Relaxed structures: Sr2AsCl

In Sr2AsCl, every As atom was replaced by Sb or Bi. Each began in the structure of Sr2AsCl, and the atoms and the lattice relaxed within its symmetry.

Sr2AsCl (R-3m), relaxed in optB88-vdW (Quantum ESPRESSO):
{"group": "R-3m", "cell": {"a": 4.498, "c": 21.138}, "sites": [["As", "3a", 0, 0, 0], ["Cl", "3b", 0, 0, 0.5], ["Sr", "6c", 0, 0, 0.258]]}

Sr2AsCl (R-3m), relaxed in HSE12 (VASP):
{"group": "R-3m", "cell": {"a": 4.51, "c": 21.431}, "sites": [["As", "3a", 0, 0, 0], ["Cl", "3b", 0, 0, 0.5], ["Sr", "6c", 0, 0, 0.2595]]}

Sr2AsCl (R-3m), relaxed in AM05 (SIESTA):
{"group": "R-3m", "cell": {"a": 4.475, "c": 21.172}, "sites": [["As", "3a", 0, 0, 0], ["Cl", "3b", 0, 0, 0.5], ["Sr", "6c", 0, 0, 0.2585]]}

Sr2SbCl (R-3m), relaxed in PBEsol (VASP):
{"group": "R-3m", "cell": {"a": 4.708, "c": 20.834}, "sites": [["Cl", "3b", 0, 0, 0.5], ["Sb", "3a", 0, 0, 0], ["Sr", "6c", 0, 0, 0.2525]]}

Sr2SbCl (R-3m), relaxed in r2SCAN (VASP):
{"group": "R-3m", "cell": {"a": 4.77, "c": 21.217}, "sites": [["Cl", "3b", 0, 0, 0.5], ["Sb", "3a", 0, 0, 0], ["Sr", "6c", 0, 0, 0.2536]]}

Sr2SbCl (R-3m), relaxed in BEEF-vdW (VASP):
{"group": "R-3m", "cell": {"a": 4.796, "c": 21.923}, "sites": [["Cl", "3b", 0, 0, 0.5], ["Sb", "3a", 0, 0, 0], ["Sr", "6c", 0, 0, 0.2554]]}

Sr2SbCl (R-3m), relaxed in HSE12 (VASP):
{"group": "R-3m", "cell": {"a": 4.76, "c": 21.476}, "sites": [["Cl", "3b", 0, 0, 0.5], ["Sb", "3a", 0, 0, 0], ["Sr", "6c", 0, 0, 0.2549]]}

Sr2SbCl (R-3m), relaxed in AM05 (SIESTA):
{"group": "R-3m", "cell": {"a": 4.711, "c": 21.115}, "sites": [["Cl", "3b", 0, 0, 0.5], ["Sb", "3a", 0, 0, 0], ["Sr", "6c", 0, 0, 0.2536]]}

Sr2BiCl (R-3m), unstable to distortion according to a learned potential, relaxed in PBEsol (VASP):
{"group": "R-3m", "cell": {"a": 4.778, "c": 20.719}, "sites": [["Bi", "3a", 0, 0, 0], ["Cl", "3b", 0, 0, 0.5], ["Sr", "6c", 0, 0, 0.2508]]}

Sr2BiCl (R-3m), unstable to distortion according to a learned potential, relaxed in r2SCAN (VASP):
{"group": "R-3m", "cell": {"a": 4.833, "c": 21.159}, "sites": [["Bi", "3a", 0, 0, 0], ["Cl", "3b", 0, 0, 0.5], ["Sr", "6c", 0, 0, 0.2522]]}

Sr2BiCl (R-3m), unstable to distortion according to a learned potential, relaxed in BEEF-vdW (VASP):
{"group": "R-3m", "cell": {"a": 4.875, "c": 21.93}, "sites": [["Bi", "3a", 0, 0, 0], ["Cl", "3b", 0, 0, 0.5], ["Sr", "6c", 0, 0, 0.2538]]}

Sr2BiCl (R-3m), unstable to distortion according to a learned potential, relaxed in optB88-vdW (Quantum ESPRESSO):
{"group": "R-3m", "cell": {"a": 4.816, "c": 20.82}, "sites": [["Bi", "3a", 0, 0, 0], ["Cl", "3b", 0, 0, 0.5], ["Sr", "6c", 0, 0, 0.2509]]}

Sr2BiCl (R-3m), unstable to distortion according to a learned potential, relaxed in HSE12 (VASP):
{"group": "R-3m", "cell": {"a": 4.825, "c": 21.46}, "sites": [["Bi", "3a", 0, 0, 0], ["Cl", "3b", 0, 0, 0.5], ["Sr", "6c", 0, 0, 0.2536]]}

Sr2BiCl (R-3m), unstable to distortion according to a learned potential, relaxed in AM05 (SIESTA):
{"group": "R-3m", "cell": {"a": 4.774, "c": 21.081}, "sites": [["Bi", "3a", 0, 0, 0], ["Cl", "3b", 0, 0, 0.5], ["Sr", "6c", 0, 0, 0.252]]}

Sr2SbCl (R-3m), held on the lattice of Sr2AsCl, relaxed in HSE06 (VASP):
{"group": "R-3m", "cell": {"a": 4.514, "c": 21.468}, "sites": [["Cl", "3b", 0, 0, 0.5], ["Sb", "3a", 0, 0, 0], ["Sr", "6c", 0, 0, 0.2522]]}

Sr2SbCl (R-3m), held on the lattice of Sr2AsCl, relaxed in PBEsol (VASP):
{"group": "R-3m", "cell": {"a": 4.462, "c": 21.014}, "sites": [["Cl", "3b", 0, 0, 0.5], ["Sb", "3a", 0, 0, 0], ["Sr", "6c", 0, 0, 0.2503]]}

Sr2SbCl (R-3m), held on the lattice of Sr2AsCl, relaxed in r2SCAN (VASP):
{"group": "R-3m", "cell": {"a": 4.514, "c": 21.29}, "sites": [["Cl", "3b", 0, 0, 0.5], ["Sb", "3a", 0, 0, 0], ["Sr", "6c", 0, 0, 0.2512]]}

Sr2SbCl (R-3m), held on the lattice of Sr2AsCl, relaxed in BEEF-vdW (VASP):
{"group": "R-3m", "cell": {"a": 4.549, "c": 21.845}, "sites": [["Cl", "3b", 0, 0, 0.5], ["Sb", "3a", 0, 0, 0], ["Sr", "6c", 0, 0, 0.2528]]}

Sr2SbCl (R-3m), held on the lattice of Sr2AsCl, relaxed in HSE12 (VASP):
{"group": "R-3m", "cell": {"a": 4.51, "c": 21.423}, "sites": [["Cl", "3b", 0, 0, 0.5], ["Sb", "3a", 0, 0, 0], ["Sr", "6c", 0, 0, 0.2522]]}

Sr2SbCl (R-3m), held on the lattice of Sr2AsCl, relaxed in AM05 (SIESTA):
{"group": "R-3m", "cell": {"a": 4.475, "c": 21.176}, "sites": [["Cl", "3b", 0, 0, 0.5], ["Sb", "3a", 0, 0, 0], ["Sr", "6c", 0, 0, 0.2513]]}
